Relaxed structures from a DFT study of P at the Σ5 (310)[001] symmetric tilt grain boundary in fcc Cu

They can include metastable forms and reference structures, such as a clean host or a free molecule. Learned potentials proposed many of the starting structures, and made any amorphous part.

A periodic cell (Cu160P), relaxed in r2SCAN with the first 24 atoms held:
161
Lattice="7.1513 5.6536 0 -7.1513 5.6536 0 0 0 23.2678" pbc="T T T"
Cu 0.894 0.896 0
Cu -4.469 4.713 0
Cu -0.894 4.713 0
Cu 2.682 4.714 0
Cu -2.682 6.549 0
Cu 0.894 6.549 0
Cu 4.47 6.549 0
Cu -0.894 10.367 0
Cu -2.681 3.13 1.147
Cu 0.894 3.131 1.147
Cu -2.682 8.784 1.147
Cu 0.894 8.784 1.147
Cu -0.894 1.404 1.563
Cu -4.469 7.059 1.563
Cu -0.894 7.058 1.563
Cu 2.682 7.058 1.563
Cu -0.894 1.404 21.704
Cu -4.469 7.059 21.704
Cu -0.894 7.058 21.704
Cu 2.682 7.058 21.704
Cu -2.681 3.13 22.12
Cu 0.894 3.131 22.12
Cu -2.682 8.784 22.12
Cu 0.894 8.784 22.12
Cu -6.257 5.354 2.092
Cu -2.679 5.355 2.09
Cu 0.895 5.357 2.095
Cu 4.47 5.355 2.088
Cu -4.466 3.693 2.693
Cu -0.892 3.697 2.695
Cu 2.682 3.696 2.696
Cu -0.895 9.348 2.69
Cu 0.894 1.948 3.276
Cu -2.685 7.604 3.278
Cu 0.895 7.601 3.278
Cu 4.474 7.603 3.278
Cu -4.468 5.921 3.814
Cu -0.898 5.926 3.82
Cu 2.689 5.926 3.819
Cu 6.257 5.922 3.813
Cu -2.676 4.238 4.37
Cu 0.895 4.228 4.377
Cu 4.469 4.239 4.369
Cu 0.894 9.879 4.368
Cu -0.88 2.53 4.947
Cu 2.671 2.531 4.946
Cu -0.896 8.194 4.943
Cu 2.689 8.191 4.944
Cu 0.895 0.824 5.508
Cu -2.692 6.486 5.52
Cu 0.896 6.476 5.501
Cu 4.483 6.486 5.521
Cu -4.483 4.79 6.07
Cu -0.88 4.783 6.088
Cu 2.673 4.784 6.084
Cu -0.874 10.446 6.071
Cu -2.66 3.113 6.603
Cu 0.898 8.731 6.634
Cu -2.698 8.769 6.6
Cu 0.896 3.086 6.664
Cu -0.847 1.404 7.219
Cu -4.509 7.06 7.215
Cu -0.878 7.053 7.173
Cu 2.673 7.051 7.174
Cu -2.704 5.329 7.742
Cu 4.497 5.331 7.742
Cu -6.251 5.342 7.788
Cu 0.897 5.365 7.762
Cu -4.498 3.651 8.322
Cu -0.857 9.307 8.321
Cu -0.834 3.666 8.42
Cu 2.632 3.668 8.413
Cu -2.678 7.639 8.746
Cu 4.473 7.636 8.75
Cu 0.899 1.894 9.021
Cu 0.894 7.585 8.964
Cu -4.454 5.892 9.472
Cu 6.254 5.892 9.472
Cu -1.09 6.006 9.463
Cu 2.877 6.003 9.457
Cu -2.71 4.232 10.025
Cu 4.502 4.241 10.023
P 0.895 5.148 10.065
Cu 0.897 9.857 10.108
Cu -1.23 2.339 10.536
Cu -4.124 7.996 10.532
Cu -0.988 8.164 10.506
Cu 2.775 8.159 10.508
Cu 0.899 3.158 11.151
Cu -4.422 4.756 11.633
Cu -0.876 4.777 11.599
Cu 2.67 4.784 11.6
Cu -0.937 10.415 11.633
Cu 0.898 0.801 11.674
Cu 0.893 6.752 11.843
Cu -2.616 6.537 11.88
Cu 4.411 6.542 11.888
Cu -0.864 2.523 12.821
Cu 2.662 2.523 12.817
Cu -0.914 8.216 12.819
Cu 2.708 8.214 12.821
Cu -2.636 4.244 13.216
Cu 4.432 4.248 13.218
Cu 0.897 9.901 13.184
Cu 0.897 4.287 13.334
Cu -4.462 5.929 13.759
Cu 6.259 5.931 13.761
Cu -0.89 5.961 13.774
Cu 2.681 5.961 13.778
Cu 0.9 1.947 14.39
Cu -2.691 7.616 14.376
Cu 0.896 7.625 14.36
Cu 4.488 7.615 14.379
Cu -4.458 3.701 14.956
Cu -0.892 3.701 14.975
Cu 2.685 3.7 14.974
Cu -0.9 9.355 14.956
Cu -6.252 5.361 15.474
Cu -2.678 5.374 15.493
Cu 0.895 5.396 15.524
Cu 4.472 5.374 15.492
Cu -0.887 1.407 16.05
Cu -4.469 7.06 16.05
Cu -0.895 7.072 16.058
Cu 2.687 7.073 16.06
Cu -2.679 3.112 16.635
Cu 0.896 3.117 16.637
Cu -2.682 8.765 16.634
Cu 0.897 8.764 16.623
Cu -4.47 4.811 17.197
Cu -0.896 4.816 17.207
Cu 2.687 4.816 17.206
Cu -0.889 10.465 17.196
Cu 0.896 0.842 17.741
Cu -2.684 6.498 17.748
Cu 4.476 6.5 17.747
Cu 0.896 6.505 17.758
Cu -0.892 2.545 18.313
Cu 2.681 2.545 18.312
Cu -0.893 8.201 18.314
Cu 2.684 8.202 18.316
Cu -2.683 4.244 18.894
Cu 0.895 4.247 18.894
Cu 4.472 4.245 18.894
Cu 0.896 9.896 18.89
Cu -4.471 5.935 19.452
Cu -0.897 5.937 19.455
Cu 2.685 5.937 19.454
Cu 6.26 5.934 19.451
Cu 0.894 1.957 19.985
Cu -2.683 7.611 19.986
Cu 0.895 7.613 19.987
Cu 4.472 7.611 19.986
Cu -4.47 3.7 20.574
Cu -0.894 3.699 20.573
Cu 2.681 3.7 20.572
Cu -0.893 9.354 20.574
Cu -6.256 5.358 21.173
Cu -2.683 5.358 21.177
Cu 0.894 5.36 21.174
Cu 4.472 5.358 21.175

A periodic cell (Cu159P), relaxed in r2SCAN with the first 24 atoms held:
160
Lattice="7.1513 5.6536 0 -7.1513 5.6536 0 0 0 23.2678" pbc="T T T"
Cu 0.894 0.896 0
Cu -4.469 4.713 0
Cu -0.894 4.713 0
Cu 2.682 4.714 0
Cu -2.682 6.549 0
Cu 0.894 6.549 0
Cu 4.47 6.549 0
Cu -0.894 10.367 0
Cu -2.681 3.13 1.147
Cu 0.894 3.131 1.147
Cu -2.682 8.784 1.147
Cu 0.894 8.784 1.147
Cu -0.894 1.404 1.563
Cu -4.469 7.059 1.563
Cu -0.894 7.058 1.563
Cu 2.682 7.058 1.563
Cu -0.894 1.404 21.704
Cu -4.469 7.059 21.704
Cu -0.894 7.058 21.704
Cu 2.682 7.058 21.704
Cu -2.681 3.13 22.12
Cu 0.894 3.131 22.12
Cu -2.682 8.784 22.12
Cu 0.894 8.784 22.12
Cu -6.258 5.357 2.095
Cu -2.681 5.357 2.095
Cu 0.894 5.356 2.094
Cu 4.47 5.357 2.092
Cu -4.468 3.698 2.7
Cu -0.894 3.698 2.701
Cu 2.681 3.697 2.696
Cu -0.893 9.35 2.696
Cu 0.893 1.955 3.284
Cu -2.682 7.61 3.283
Cu 0.896 7.608 3.283
Cu 4.47 7.609 3.286
Cu -4.47 5.934 3.821
Cu -0.891 5.934 3.82
Cu 2.684 5.931 3.819
Cu 6.257 5.93 3.823
Cu -2.681 4.243 4.385
Cu 0.896 4.24 4.379
Cu 4.47 4.24 4.371
Cu 0.895 9.893 4.379
Cu -0.894 2.543 4.963
Cu 2.681 2.544 4.958
Cu -0.888 8.197 4.958
Cu 2.685 8.196 4.962
Cu 0.887 0.84 5.526
Cu -2.679 6.501 5.519
Cu 0.904 6.494 5.525
Cu 4.469 6.492 5.529
Cu -4.475 4.811 6.077
Cu -0.885 4.812 6.077
Cu 2.689 4.804 6.079
Cu -0.896 10.455 6.081
Cu -2.681 3.108 6.645
Cu 0.895 3.109 6.644
Cu -2.68 8.771 6.632
Cu 0.896 8.761 6.648
Cu -0.893 1.406 7.229
Cu -4.483 7.072 7.209
Cu -0.874 7.072 7.209
Cu 2.684 7.059 7.23
Cu -6.281 5.363 7.787
Cu -2.68 5.379 7.758
Cu 0.922 5.367 7.785
Cu 4.472 5.367 7.79
Cu -4.483 3.686 8.314
Cu -0.876 3.688 8.313
Cu 2.675 3.697 8.341
Cu -0.881 9.346 8.348
Cu -2.679 7.614 8.849
Cu 0.882 1.961 8.924
Cu 0.91 7.615 8.93
Cu 4.474 7.595 8.902
Cu -4.5 5.934 9.435
Cu -0.859 5.934 9.434
Cu 2.691 5.957 9.542
Cu 6.258 5.955 9.543
Cu -2.678 4.237 9.954
Cu 4.473 4.232 10.03
Cu 0.88 4.258 10.11
Cu 0.915 9.907 10.116
Cu 2.686 2.491 10.46
Cu -0.921 2.557 10.482
Cu -0.901 8.135 10.466
Cu 2.719 8.213 10.485
Cu 0.822 0.938 11.582
Cu 2.723 4.722 11.627
Cu -4.372 4.867 11.609
Cu -0.979 4.864 11.609
Cu 0.97 6.594 11.577
Cu 4.473 6.6 11.636
Cu -0.928 10.374 11.626
P -2.671 6.503 12.291
Cu -0.893 2.534 12.775
Cu 2.713 2.494 12.781
Cu -0.905 8.151 12.787
Cu 2.686 8.189 12.778
Cu 0.893 4.228 13.142
Cu 0.907 9.885 13.141
Cu 4.475 4.283 13.24
Cu -2.676 4.208 13.268
Cu 2.659 5.946 13.721
Cu 6.288 5.945 13.72
Cu -4.506 5.919 13.813
Cu -0.842 5.919 13.814
Cu 0.899 1.958 14.345
Cu 4.475 7.584 14.336
Cu -2.674 7.628 14.437
Cu 0.902 7.616 14.355
Cu -4.478 3.673 14.948
Cu -0.874 3.672 14.945
Cu 2.673 3.694 14.929
Cu -0.874 9.351 14.931
Cu -6.259 5.361 15.473
Cu -2.678 5.359 15.521
Cu 0.91 5.361 15.473
Cu 4.475 5.367 15.474
Cu -0.888 1.394 16.031
Cu 2.688 7.048 16.035
Cu -4.48 7.066 16.065
Cu -0.872 7.067 16.067
Cu -2.676 3.096 16.61
Cu 0.896 3.102 16.626
Cu -2.678 8.77 16.631
Cu 0.902 8.758 16.631
Cu -4.472 4.804 17.189
Cu -0.884 4.804 17.188
Cu 2.684 4.8 17.188
Cu -0.888 10.457 17.189
Cu 0.891 0.837 17.745
Cu -2.679 6.5 17.744
Cu 0.906 6.489 17.744
Cu 4.475 6.489 17.735
Cu -0.895 2.537 18.301
Cu 2.683 2.542 18.315
Cu -0.889 8.196 18.316
Cu 2.69 8.193 18.301
Cu -2.679 4.24 18.88
Cu 0.896 4.238 18.887
Cu 4.474 4.241 18.889
Cu 0.896 9.893 18.889
Cu -4.468 5.931 19.446
Cu -0.891 5.929 19.445
Cu 2.688 5.93 19.446
Cu 6.257 5.93 19.449
Cu 0.893 1.954 19.984
Cu -2.679 7.609 19.982
Cu 0.9 7.608 19.983
Cu 4.471 7.607 19.981
Cu -4.467 3.696 20.567
Cu -0.895 3.694 20.565
Cu 2.682 3.697 20.571
Cu -0.891 9.351 20.572
Cu -6.255 5.357 21.172
Cu -2.68 5.357 21.171
Cu 0.894 5.358 21.172
Cu 4.472 5.357 21.175

A slab (Cu160P), relaxed in r2SCAN with the first 24 atoms held:
161
Lattice="7.1513 5.6536 0 -7.1513 5.6536 0 0 0 35.08" pbc="T T F"
Cu -0.896 1.426 16.55
Cu -4.472 7.081 16.55
Cu -0.896 7.08 16.55
Cu 2.679 7.08 16.55
Cu -2.684 3.153 16.962
Cu 0.891 3.153 16.962
Cu -2.684 8.807 16.962
Cu 0.891 8.807 16.962
Cu 0.891 0.918 18.105
Cu -4.472 4.739 18.09
Cu -0.896 4.739 18.09
Cu 2.679 4.74 18.09
Cu -2.684 6.572 18.105
Cu 0.891 6.572 18.105
Cu 4.467 6.572 18.105
Cu -0.896 10.393 18.09
Cu -2.684 3.146 19.253
Cu 0.891 3.147 19.253
Cu -2.684 8.8 19.253
Cu 0.891 8.8 19.253
Cu -0.896 1.416 19.671
Cu -4.472 7.071 19.671
Cu -0.896 7.07 19.671
Cu 2.679 7.07 19.671
P 0.901 3.147 6.103
Cu -0.778 4.802 6.456
Cu 2.577 4.802 6.457
Cu -4.437 4.872 6.487
Cu -0.916 10.525 6.486
Cu 0.898 0.897 6.856
Cu -2.6 6.468 6.98
Cu 4.398 6.469 6.98
Cu 0.899 6.589 7.003
Cu -0.934 2.508 7.421
Cu 2.733 2.507 7.421
Cu -0.905 8.224 7.479
Cu 2.704 8.225 7.479
Cu -2.65 4.227 8.007
Cu 4.45 4.226 8.007
Cu 0.898 9.909 7.983
Cu 0.899 4.262 8.167
Cu -4.464 5.968 8.616
Cu -0.883 5.982 8.638
Cu 2.679 5.981 8.638
Cu 6.261 5.967 8.615
Cu 0.897 1.993 9.194
Cu -2.69 7.671 9.174
Cu 0.899 7.694 9.191
Cu 4.486 7.672 9.174
Cu -4.459 3.703 9.743
Cu -0.897 9.357 9.743
Cu -0.907 3.698 9.762
Cu 2.702 3.697 9.76
Cu -6.254 5.382 10.298
Cu -2.68 5.391 10.314
Cu 0.898 5.408 10.343
Cu 4.475 5.39 10.315
Cu -0.89 1.426 10.871
Cu -4.467 7.082 10.872
Cu -0.897 7.093 10.887
Cu 2.692 7.093 10.885
Cu 0.895 3.132 11.442
Cu 0.896 8.786 11.449
Cu -2.682 3.127 11.456
Cu -2.677 8.781 11.455
Cu -4.469 4.824 12.014
Cu -0.896 4.826 12.022
Cu 2.689 4.825 12.022
Cu -0.891 10.477 12.012
Cu 0.895 0.859 12.573
Cu -2.685 6.517 12.578
Cu 0.895 6.523 12.586
Cu 4.475 6.516 12.578
Cu -0.892 2.559 13.14
Cu 2.68 2.558 13.14
Cu -0.893 8.218 13.146
Cu 2.682 8.217 13.149
Cu -2.683 4.26 13.718
Cu 0.895 4.261 13.711
Cu 4.47 4.259 13.718
Cu 0.893 9.913 13.719
Cu -4.472 5.952 14.283
Cu -0.897 5.954 14.28
Cu 2.684 5.955 14.282
Cu 6.257 5.953 14.284
Cu 0.893 1.978 14.821
Cu -2.685 7.631 14.826
Cu 0.892 7.631 14.828
Cu 4.47 7.631 14.825
Cu -4.471 3.718 15.406
Cu -0.895 3.716 15.402
Cu 2.679 3.717 15.403
Cu -0.897 9.371 15.406
Cu -6.259 5.379 16.005
Cu -2.682 5.379 16.007
Cu 0.892 5.379 16.002
Cu 4.467 5.378 16.006
Cu -6.26 5.372 20.2
Cu -2.685 5.373 20.2
Cu 0.891 5.374 20.202
Cu 4.466 5.373 20.198
Cu -4.472 3.713 20.8
Cu -0.897 3.714 20.801
Cu 2.679 3.714 20.801
Cu -0.897 9.367 20.799
Cu 0.892 1.97 21.393
Cu -2.684 7.623 21.392
Cu 0.892 7.623 21.392
Cu 4.468 7.623 21.392
Cu -4.471 5.944 21.932
Cu -0.895 5.945 21.932
Cu 2.682 5.945 21.933
Cu 6.256 5.944 21.932
Cu -2.683 4.255 22.488
Cu 0.893 4.255 22.489
Cu 4.469 4.255 22.488
Cu 0.893 9.908 22.488
Cu -0.894 2.56 23.067
Cu 2.681 2.56 23.066
Cu -0.895 8.214 23.066
Cu 2.682 8.214 23.066
Cu 0.893 0.859 23.637
Cu -2.683 6.513 23.636
Cu 0.892 6.513 23.637
Cu 4.469 6.513 23.636
Cu -4.472 4.822 24.196
Cu -0.896 4.822 24.196
Cu 2.68 4.822 24.196
Cu -0.895 10.475 24.196
Cu -2.684 3.127 24.762
Cu 0.892 3.127 24.762
Cu -2.683 8.78 24.763
Cu 0.892 8.78 24.762
Cu -0.895 1.441 25.333
Cu -4.47 7.095 25.333
Cu -0.895 7.095 25.332
Cu 2.681 7.095 25.332
Cu -6.258 5.412 25.893
Cu -2.683 5.412 25.892
Cu 0.893 5.412 25.892
Cu 4.469 5.412 25.892
Cu -4.469 3.713 26.443
Cu -0.893 3.712 26.442
Cu 2.682 3.712 26.443
Cu -0.893 9.366 26.443
Cu 0.895 1.958 27.068
Cu -2.68 7.612 27.067
Cu 0.895 7.612 27.067
Cu 4.471 7.611 27.068
Cu -4.469 5.945 27.607
Cu -0.894 5.945 27.607
Cu 2.682 5.945 27.607
Cu 6.258 5.945 27.607
Cu -2.68 4.256 28.08
Cu 0.895 4.256 28.08
Cu 4.47 4.256 28.08
Cu 0.895 9.91 28.08
Cu -0.893 2.604 28.582
Cu 2.683 2.603 28.582
Cu -0.894 8.257 28.582
Cu 2.683 8.258 28.582

A slab (Cu159P), relaxed in r2SCAN with the first 24 atoms held:
160
Lattice="7.1513 5.6536 0 -7.1513 5.6536 0 0 0 35.08" pbc="T T F"
Cu -0.896 1.426 16.55
Cu -4.472 7.081 16.55
Cu -0.896 7.08 16.55
Cu 2.679 7.08 16.55
Cu -2.684 3.153 16.962
Cu 0.891 3.153 16.962
Cu -2.684 8.807 16.962
Cu 0.891 8.807 16.962
Cu 0.891 0.918 18.105
Cu -4.472 4.739 18.09
Cu -0.896 4.739 18.09
Cu 2.679 4.74 18.09
Cu -2.684 6.572 18.105
Cu 0.891 6.572 18.105
Cu 4.467 6.572 18.105
Cu -0.896 10.393 18.09
Cu -2.684 3.146 19.253
Cu 0.891 3.147 19.253
Cu -2.684 8.8 19.253
Cu 0.891 8.8 19.253
Cu -0.896 1.416 19.671
Cu -4.472 7.071 19.671
Cu -0.896 7.07 19.671
Cu 2.679 7.07 19.671
Cu -4.465 4.875 6.494
Cu -0.89 4.874 6.495
Cu 2.686 4.875 6.493
Cu -0.89 10.529 6.494
Cu 0.899 0.875 6.998
Cu -2.677 6.528 6.999
Cu 0.898 6.528 6.998
Cu 4.474 6.528 6.997
Cu -0.89 2.561 7.476
Cu 2.686 2.562 7.475
Cu -0.89 8.215 7.474
Cu 2.686 8.215 7.474
Cu -2.678 4.227 8.01
Cu 0.899 4.228 8.01
Cu 4.474 4.228 8.009
Cu 0.898 9.882 8.009
Cu -4.466 5.982 8.634
Cu -0.89 5.982 8.634
Cu 2.685 5.982 8.633
Cu 6.261 5.982 8.633
Cu 0.898 2.029 9.191
Cu -2.679 7.682 9.191
Cu 0.897 7.682 9.191
Cu 4.472 7.682 9.191
Cu -4.467 3.711 9.748
Cu -0.892 3.711 9.749
Cu 2.684 3.711 9.748
Cu -0.892 9.364 9.748
Cu -6.255 5.393 10.31
Cu -2.68 5.393 10.31
Cu 0.896 5.393 10.31
Cu 4.472 5.393 10.309
Cu -0.892 1.437 10.881
Cu -4.467 7.091 10.882
Cu -0.892 7.091 10.883
Cu 2.683 7.091 10.882
Cu -2.681 3.133 11.453
Cu 0.896 3.133 11.452
Cu -2.68 8.787 11.453
Cu 0.895 8.787 11.453
Cu -4.468 4.828 12.017
Cu -0.892 4.828 12.017
Cu 2.684 4.828 12.017
Cu -0.892 10.482 12.015
Cu 0.895 0.863 12.576
Cu -2.681 6.517 12.577
Cu 0.895 6.517 12.577
Cu 4.47 6.516 12.576
Cu -0.893 2.562 13.141
Cu 2.682 2.563 13.144
Cu -0.894 8.218 13.146
Cu 2.682 8.216 13.143
Cu -2.683 4.262 13.717
Cu 0.893 4.263 13.717
Cu 4.469 4.262 13.719
Cu 0.893 9.915 13.719
Cu -4.471 5.955 14.285
Cu -0.895 5.955 14.284
Cu 2.68 5.955 14.285
Cu 6.255 5.955 14.282
Cu 0.891 1.978 14.823
Cu -2.684 7.631 14.824
Cu 0.892 7.631 14.824
Cu 4.468 7.631 14.823
Cu -4.472 3.717 15.402
Cu -0.897 3.716 15.401
Cu 2.679 3.718 15.403
Cu -0.896 9.372 15.405
Cu -6.259 5.379 16.006
Cu -2.683 5.379 16.006
Cu 0.891 5.378 16.007
Cu 4.469 5.379 16.006
Cu -6.259 5.373 20.202
Cu -2.687 5.373 20.2
Cu 0.893 5.373 20.201
Cu 4.466 5.373 20.203
Cu -4.47 3.711 20.803
Cu -0.897 3.714 20.801
Cu 2.679 3.71 20.805
Cu -0.895 9.361 20.813
Cu 0.891 1.972 21.393
Cu -2.682 7.622 21.394
Cu 0.891 7.621 21.395
Cu 4.469 7.625 21.394
Cu -4.47 5.946 21.935
Cu -0.896 5.946 21.93
Cu 2.68 5.946 21.935
Cu 6.257 5.949 21.932
Cu -2.682 4.257 22.49
Cu 0.892 4.257 22.487
Cu 4.467 4.256 22.483
Cu 0.897 9.907 22.483
Cu -0.894 2.564 23.068
Cu 2.679 2.558 23.066
Cu -0.895 8.212 23.082
Cu 2.684 8.212 23.066
Cu 0.897 0.862 23.641
Cu -2.683 6.512 23.643
Cu 0.894 6.513 23.643
Cu 4.467 6.516 23.64
Cu -4.471 4.819 24.195
Cu -0.895 4.824 24.197
Cu 2.682 4.82 24.195
Cu -0.893 10.48 24.179
Cu -2.684 3.13 24.765
Cu 0.897 3.13 24.766
Cu -2.692 8.773 24.756
Cu 0.903 8.772 24.758
Cu -0.892 1.451 25.33
Cu -4.468 7.091 25.346
Cu -0.895 7.075 25.34
Cu 2.681 7.092 25.346
Cu -6.267 5.401 25.893
Cu -2.694 5.407 25.898
Cu 0.905 5.408 25.897
Cu 4.481 5.401 25.892
Cu -0.893 9.354 26.386
Cu -4.487 3.707 26.453
Cu 2.702 3.708 26.453
Cu -0.894 3.753 26.451
Cu 0.887 1.968 27.052
Cu -2.705 7.58 27.097
Cu 0.918 7.579 27.096
Cu 4.481 7.621 27.052
Cu -4.533 5.914 27.617
Cu 2.747 5.915 27.615
Cu 6.259 5.977 27.586
Cu -0.894 5.981 27.685
Cu 4.54 4.198 28.11
Cu -2.686 4.276 28.075
Cu 0.901 4.278 28.075
Cu 0.826 9.851 28.11
P -0.893 8.244 28.456
Cu -0.892 2.629 28.58
Cu 2.622 2.606 28.588
Cu 2.743 8.257 28.586

A slab (Cu159P), relaxed in r2SCAN with the first 24 atoms held:
160
Lattice="7.1513 5.6536 0 -7.1513 5.6536 0 0 0 35.08" pbc="T T F"
Cu -0.896 1.426 16.55
Cu -4.472 7.081 16.55
Cu -0.896 7.08 16.55
Cu 2.679 7.08 16.55
Cu -2.684 3.153 16.962
Cu 0.891 3.153 16.962
Cu -2.684 8.807 16.962
Cu 0.891 8.807 16.962
Cu 0.891 0.918 18.105
Cu -4.472 4.739 18.09
Cu -0.896 4.739 18.09
Cu 2.679 4.74 18.09
Cu -2.684 6.572 18.105
Cu 0.891 6.572 18.105
Cu 4.467 6.572 18.105
Cu -0.896 10.393 18.09
Cu -2.684 3.146 19.253
Cu 0.891 3.147 19.253
Cu -2.684 8.8 19.253
Cu 0.891 8.8 19.253
Cu -0.896 1.416 19.671
Cu -4.472 7.071 19.671
Cu -0.896 7.07 19.671
Cu 2.679 7.07 19.671
Cu -4.465 4.874 6.495
Cu -0.89 4.874 6.494
Cu 2.686 4.875 6.494
Cu -0.889 10.529 6.494
Cu 0.899 0.874 6.999
Cu -2.677 6.528 6.998
Cu 0.898 6.528 6.998
Cu 4.474 6.528 6.998
Cu -0.889 2.561 7.475
Cu 2.687 2.562 7.475
Cu -0.89 8.215 7.475
Cu 2.686 8.215 7.475
Cu -2.677 4.227 8.01
Cu 0.899 4.228 8.009
Cu 4.474 4.228 8.01
Cu 0.898 9.881 8.009
Cu -4.466 5.982 8.634
Cu -0.891 5.982 8.634
Cu 2.686 5.982 8.633
Cu 6.261 5.982 8.634
Cu 0.897 2.029 9.192
Cu -2.679 7.683 9.192
Cu 0.897 7.682 9.192
Cu 4.473 7.682 9.191
Cu -4.467 3.71 9.748
Cu -0.891 3.71 9.749
Cu 2.684 3.711 9.749
Cu -0.891 9.364 9.749
Cu -6.255 5.393 10.31
Cu -2.68 5.393 10.311
Cu 0.896 5.393 10.31
Cu 4.472 5.393 10.311
Cu -0.892 1.437 10.882
Cu -4.467 7.091 10.883
Cu -0.892 7.09 10.883
Cu 2.684 7.09 10.882
Cu -2.68 3.133 11.452
Cu 0.896 3.134 11.454
Cu -2.68 8.787 11.453
Cu 0.895 8.787 11.454
Cu -4.468 4.827 12.016
Cu -0.892 4.827 12.016
Cu 2.684 4.828 12.017
Cu -0.892 10.482 12.017
Cu 0.895 0.863 12.576
Cu -2.68 6.516 12.577
Cu 0.896 6.516 12.576
Cu 4.471 6.516 12.577
Cu -0.893 2.562 13.143
Cu 2.683 2.563 13.144
Cu -0.893 8.216 13.144
Cu 2.683 8.216 13.143
Cu -2.682 4.261 13.717
Cu 0.893 4.262 13.719
Cu 4.469 4.262 13.719
Cu 0.893 9.915 13.719
Cu -4.471 5.955 14.284
Cu -0.895 5.954 14.283
Cu 2.68 5.954 14.286
Cu 6.256 5.954 14.285
Cu 0.892 1.978 14.823
Cu -2.683 7.631 14.823
Cu 0.892 7.631 14.823
Cu 4.467 7.63 14.824
Cu -4.472 3.718 15.403
Cu -0.897 3.717 15.403
Cu 2.68 3.716 15.403
Cu -0.896 9.37 15.404
Cu -6.259 5.379 16.007
Cu -2.684 5.38 16.005
Cu 0.892 5.378 16.007
Cu 4.469 5.378 16.006
Cu -6.255 5.372 20.195
Cu -2.683 5.372 20.201
Cu 0.886 5.372 20.195
Cu 4.467 5.373 20.194
Cu -4.473 3.708 20.804
Cu -0.896 3.706 20.805
Cu 2.677 3.71 20.816
Cu -0.892 9.364 20.814
Cu 0.904 1.969 21.399
Cu -2.682 7.62 21.401
Cu 0.881 7.622 21.4
Cu 4.467 7.626 21.387
Cu -4.46 5.937 21.936
Cu -0.905 5.935 21.936
Cu 2.669 5.957 21.922
Cu 6.269 5.956 21.919
Cu -2.683 4.246 22.495
Cu 0.885 4.26 22.49
Cu 4.47 4.271 22.466
Cu 0.902 9.912 22.49
Cu 2.692 2.547 23.083
Cu -0.885 2.564 23.072
Cu -0.904 8.201 23.084
Cu 2.673 8.217 23.074
Cu 0.924 0.856 23.647
Cu 0.865 6.51 23.647
Cu 4.469 6.535 23.612
Cu -2.683 6.497 23.674
Cu -4.451 4.816 24.229
Cu -0.914 4.818 24.23
Cu 2.678 4.841 24.153
Cu -0.889 10.496 24.156
Cu -2.681 8.791 24.72
Cu -2.681 3.118 24.788
Cu 0.917 3.119 24.754
Cu 0.87 8.772 24.753
Cu -0.87 1.434 25.313
Cu 2.661 7.089 25.313
Cu -4.407 7.088 25.401
Cu -0.955 7.087 25.405
Cu 4.472 5.453 25.834
Cu -6.234 5.391 25.89
Cu 0.873 5.391 25.89
Cu -2.682 5.393 25.985
Cu -0.863 3.653 26.449
Cu 2.739 3.756 26.362
Cu -0.946 9.411 26.36
Cu -4.497 3.651 26.451
Cu 0.986 1.933 27.052
Cu 0.809 7.587 27.052
Cu 4.471 7.598 27.091
Cu 2.627 5.978 27.562
Cu 6.319 5.979 27.561
Cu -4.594 5.756 27.706
Cu -0.763 5.754 27.71
Cu 4.473 4.451 28.039
Cu 1.093 4.116 28.07
Cu 0.701 9.771 28.07
Cu -2.68 4.156 28.198
Cu -4.005 8.064 28.268
Cu -1.356 8.063 28.262
Cu -0.82 2.582 28.57
Cu 2.613 8.233 28.571
P -2.679 6.329 28.827
